Relaxed surfaces of Li2MgNb4O8 (P2/m)

Miller indices refer to the conventional cell with roughly a = 5.0 Å, b = 2.9 Å, c = 10.8 Å, beta = 98.3°. A slab's termination, or an adsorbate's site, needn't be the most stable one. Unless it was free, the lattice is the bulk crystal's, which may come from another functional.

A (001) slab (4 Li, 2 Mg, 8 Nb and 16 O atoms), relaxed in r2SCAN:
30
Lattice="5.0032 0 0 0 5.8178 0 0 0 25.4853" pbc="T T F"
Li 2.459 4.267 7.708
Li 4.156 1.358 7.865
O 0.818 1.358 8.758
O 3.313 2.832 8.757
O 0.914 4.267 8.795
O 3.313 5.701 8.758
Nb 0.022 2.821 10.04
Nb 0.022 5.712 10.04
Nb 2.476 1.358 10.102
Nb 2.504 4.266 10.171
O 0.773 1.358 11.348
O 0.773 4.267 11.37
O 3.424 2.802 11.457
O 3.424 5.731 11.457
Mg 4.231 1.358 12.73
Mg 4.245 4.267 12.755
O 0.049 2.822 14.028
O 0.049 5.711 14.028
O 2.701 1.358 14.115
O 2.7 4.267 14.137
Nb 0.969 1.358 15.314
Nb 3.451 2.803 15.445
Nb 0.997 4.267 15.383
Nb 3.451 5.73 15.445
O 2.559 1.358 16.691
O 0.16 2.792 16.728
O 2.655 4.267 16.727
O 0.161 5.741 16.728
Li 4.32 4.267 17.62
Li 1.014 1.358 17.777

A (001) slab (2 Li, 1 Mg, 4 Nb and 8 O atoms), relaxed in r2SCAN with the first 8 atoms held:
15
Lattice="2.9089 0 0 0 5.0032 0 0 0 24.2013" pbc="T T F"
Nb 1.454 2.503 10.009
Nb 0 4.987 10.079
O 0 1.677 11.362
O 1.454 4.147 11.398
Li 0 0 12.743
Li 1.454 2.502 12.743
O 1.454 0.856 14.088
O 0 3.326 14.123
Mg 1.454 0.731 7.386
O 0 1.59 8.664
O 1.454 4.212 8.758
Nb 0 0.01 15.449
Nb 1.454 2.512 15.464
O 1.454 0.832 16.606
O 0 3.341 16.615
